Relaxed structures: YBr3

One point defect at a time was put into a sheet of YBr3: Br vacancy; Y vacancy; Br-on-Y antisite. The perfect cell has 32 atoms. Its lattice was held, and the atoms relaxed.

A sheet of YBr3, relaxed in r2SCAN:
32
Lattice="14.3588 0 0 -7.1794 12.4351 0 0 0 16.2135" pbc="T T F"
Br 1.005 2.073 6.507
Br 8.184 2.073 6.507
Br -2.297 4.311 6.507
Br 4.882 4.311 6.507
Br 1.292 6.052 6.507
Br 8.472 6.052 6.507
Br -2.585 8.29 6.507
Br 4.595 8.29 6.507
Br -5.887 10.529 6.507
Br 1.292 10.529 6.507
Br -2.297 12.269 6.507
Br 4.882 12.269 6.507
Y 0 0 8.107
Y 7.179 0 8.107
Y 0 4.145 8.107
Y 7.179 4.145 8.107
Y -3.59 6.218 8.107
Y 3.59 6.218 8.107
Y -3.59 10.363 8.107
Y 3.59 10.363 8.107
Br -1.005 2.073 9.706
Br 6.174 2.073 9.706
Br 2.297 4.311 9.706
Br 9.477 4.311 9.706
Br -1.292 6.052 9.706
Br 5.887 6.052 9.706
Br -4.595 8.29 9.706
Br 2.585 8.29 9.706
Br -1.292 10.529 9.706
Br 5.887 10.529 9.706
Br -4.882 12.269 9.706
Br 2.297 12.269 9.706

A sheet of YBr3, relaxed in PBEsol:
32
Lattice="14.1967 0 0 -7.0983 12.2947 0 0 0 16.2135" pbc="T T F"
Br 0.982 2.049 6.508
Br 8.081 2.049 6.508
Br -2.266 4.272 6.508
Br 4.833 4.272 6.508
Br 1.283 5.973 6.508
Br 8.382 5.973 6.508
Br -2.567 8.196 6.508
Br 4.531 8.196 6.508
Br -5.815 10.42 6.508
Br 1.283 10.42 6.508
Br -2.266 12.121 6.508
Br 4.833 12.121 6.508
Y 0 0 8.107
Y 7.098 0 8.107
Y 0 4.098 8.107
Y 7.098 4.098 8.107
Y -3.549 6.147 8.107
Y 3.549 6.147 8.107
Y -3.549 10.246 8.107
Y 3.549 10.246 8.107
Br -0.982 2.049 9.706
Br 6.116 2.049 9.706
Br 2.266 4.272 9.706
Br 9.364 4.272 9.706
Br -1.283 5.973 9.706
Br 5.815 5.973 9.706
Br -4.531 8.196 9.706
Br 2.567 8.196 9.706
Br -1.283 10.42 9.706
Br 5.815 10.42 9.706
Br -4.833 12.121 9.706
Br 2.266 12.121 9.706

A neutral Br vacancy in a sheet of YBr3, 32-atom cell, spin-polarized, relaxed in r2SCAN (doubtful: the cell's symmetry or starting geometry may have kept it from a lower structure):
31
Lattice="14.3588 0 0 -7.1794 12.4351 0 0 0 16.2135" pbc="T T F"
Br -2.074 4.534 6.321
Br 4.29 8.208 6.321
Br 8.217 2.045 6.479
Br 8.557 6.11 6.498
Br -2.497 8.42 6.499
Br -5.88 10.487 6.479
Br 1.136 10.517 6.499
Br 4.789 12.224 6.498
Br 0.869 2.029 6.616
Br 4.988 4.407 6.616
Br -2.375 12.404 6.606
Y 7.156 0.04 8.136
Y 7.356 4.15 8.094
Y -3.467 6.29 8.051
Y 3.466 10.292 8.051
Y -3.612 10.403 8.136
Y 7.087 12.285 8.094
Y -0.341 3.863 8.349
Y 4.004 6.372 8.349
Br 2.209 4.464 9.287
Br 9.727 4.242 9.581
Br 5.821 10.278 9.581
Br -1.18 6.169 9.674
Br -4.543 8.284 9.711
Br 2.427 8.251 9.674
Br 2.277 12.222 9.711
Br 6.28 2.157 9.754
Br -1.336 10.603 9.763
Br -5.008 12.22 9.754
Br 13.143 1.8 9.872
Br 6.229 6.098 9.872

A neutral Br vacancy in a sheet of YBr3, 32-atom cell, spin-polarized, relaxed in PBEsol (doubtful: the cell's symmetry or starting geometry may have kept it from a lower structure):
31
Lattice="14.1967 0 0 -7.0983 12.2947 0 0 0 16.2135" pbc="T T F"
Br -2.041 4.498 6.319
Br 4.223 8.115 6.319
Br 8.114 2.02 6.477
Br 8.462 6.043 6.508
Br -2.465 8.326 6.502
Br -5.807 10.377 6.477
Br 1.12 10.396 6.502
Br 4.732 12.086 6.508
Br 0.843 2.01 6.628
Br 4.936 4.373 6.628
Br -2.347 12.261 6.611
Y 7.077 0.038 8.136
Y 7.282 4.099 8.097
Y -3.426 6.223 8.051
Y 3.422 10.177 8.051
Y -3.571 10.283 8.136
Y 7.006 12.137 8.097
Y -0.36 3.813 8.35
Y 3.977 6.316 8.35
Br 2.173 4.434 9.248
Br 9.629 4.19 9.571
Br 5.753 10.149 9.571
Br -1.167 6.096 9.676
Br -4.477 8.189 9.714
Br 2.403 8.157 9.676
Br 2.245 12.07 9.714
Br 6.225 2.134 9.754
Br -1.325 10.491 9.76
Br -4.961 12.069 9.754
Br 12.986 1.766 9.87
Br 6.174 6.029 9.87

A neutral Y vacancy in a sheet of YBr3, 32-atom cell, spin-polarized, relaxed in r2SCAN:
31
Lattice="14.3588 0 0 -7.1794 12.4351 0 0 0 16.2135" pbc="T T F"
Br 8.399 6.014 6.437
Br 4.598 8.372 6.437
Br -5.818 10.485 6.437
Br 8.224 2.051 6.515
Br 4.946 4.358 6.475
Br -2.658 8.322 6.475
Br 1.254 10.504 6.515
Br 4.891 12.19 6.475
Br -2.299 12.314 6.515
Br 0.781 2.113 6.852
Br -2.15 4.484 6.852
Br 1.369 5.838 6.852
Y 7.179 0 8.107
Y 7.179 4.101 8.107
Y 3.762 6.317 8.107
Y 10.597 6.317 8.107
Y -3.552 10.384 8.107
Y 3.552 10.384 8.107
Y 7.179 12.236 8.107
Br -0.781 2.113 9.362
Br 2.15 4.484 9.362
Br -1.369 5.838 9.362
Br 6.134 2.051 9.699
Br 9.413 4.358 9.739
Br 2.658 8.322 9.739
Br -1.254 10.504 9.699
Br -4.891 12.19 9.739
Br 2.299 12.314 9.699
Br 5.959 6.014 9.777
Br -4.598 8.372 9.777
Br 5.818 10.485 9.777

A neutral Y vacancy in a sheet of YBr3, 32-atom cell, spin-polarized, relaxed in PBEsol:
31
Lattice="14.1967 0 0 -7.0983 12.2947 0 0 0 16.2135" pbc="T T F"
Br 8.315 5.916 6.425
Br 4.515 8.283 6.425
Br -5.732 10.39 6.425
Br 8.127 2.025 6.517
Br 4.901 4.328 6.47
Br -2.65 8.228 6.47
Br 1.239 10.391 6.517
Br 4.847 12.034 6.47
Br -2.268 12.173 6.517
Br 0.763 2.099 6.873
Br -2.113 4.437 6.873
Br 1.35 5.759 6.873
Y 7.098 0 8.107
Y 7.098 4.049 8.107
Y 3.729 6.251 8.107
Y 10.467 6.251 8.107
Y -3.507 10.27 8.107
Y 3.507 10.27 8.107
Y 7.098 12.087 8.107
Br -0.763 2.099 9.34
Br 2.113 4.437 9.34
Br -1.35 5.759 9.34
Br 6.069 2.025 9.696
Br 9.296 4.328 9.743
Br 2.65 8.228 9.743
Br -1.239 10.391 9.696
Br -4.847 12.034 9.743
Br 2.268 12.173 9.696
Br 5.882 5.916 9.788
Br -4.515 8.283 9.788
Br 5.732 10.39 9.788

A neutral Br-on-Y antisite in a sheet of YBr3, 32-atom cell, spin-polarized, relaxed in r2SCAN:
32
Lattice="14.3588 0 0 -7.1794 12.4351 0 0 0 16.2135" pbc="T T F"
Br 0.966 2.045 6.423
Br -2.301 4.359 6.423
Br 1.336 6.031 6.423
Br 8.185 2.071 6.506
Br 4.882 4.303 6.513
Br 8.492 6.036 6.501
Br -2.578 8.294 6.513
Br 4.571 8.28 6.501
Br 1.291 10.529 6.506
Br -5.884 10.554 6.501
Br -2.296 12.27 6.506
Br 4.875 12.273 6.513
Y 0 0.027 8.107
Y 7.179 0 8.107
Br 0 4.145 8.107
Y 7.179 4.142 8.107
Y -3.566 6.204 8.107
Y 3.566 6.204 8.107
Y -3.587 10.364 8.107
Y 3.587 10.364 8.107
Br 6.174 2.071 9.707
Br 9.477 4.303 9.7
Br 5.866 6.036 9.713
Br -4.571 8.28 9.713
Br 2.578 8.294 9.7
Br -1.291 10.529 9.707
Br 5.884 10.554 9.713
Br -4.875 12.273 9.7
Br 2.296 12.27 9.707
Br -0.966 2.045 9.791
Br 2.301 4.359 9.791
Br -1.336 6.031 9.791

A neutral Br-on-Y antisite in a sheet of YBr3, 32-atom cell, spin-polarized, relaxed in PBEsol:
32
Lattice="14.1967 0 0 -7.0983 12.2947 0 0 0 16.2135" pbc="T T F"
Br 0.919 2.022 6.432
Br -2.258 4.34 6.432
Br 1.338 5.932 6.432
Br 8.086 2.045 6.508
Br 4.839 4.27 6.51
Br 8.401 5.948 6.493
Br -2.568 8.203 6.51
Br 4.499 8.192 6.493
Br -5.802 10.449 6.493
Br 1.277 10.417 6.508
Br -2.265 12.127 6.508
Br 4.827 12.117 6.51
Y 0 0.015 8.107
Y 7.098 0 8.107
Br 0 4.098 8.107
Y 7.098 4.091 8.107
Y -3.537 6.14 8.107
Y 3.537 6.14 8.107
Y -3.543 10.249 8.107
Y 3.543 10.249 8.107
Br 6.111 2.045 9.705
Br 9.358 4.27 9.704
Br 5.795 5.948 9.721
Br -4.499 8.192 9.721
Br 2.568 8.203 9.704
Br -1.277 10.417 9.705
Br 5.802 10.449 9.721
Br -4.827 12.117 9.704
Br 2.265 12.127 9.705
Br -0.919 2.022 9.782
Br 2.258 4.34 9.782
Br -1.338 5.932 9.782
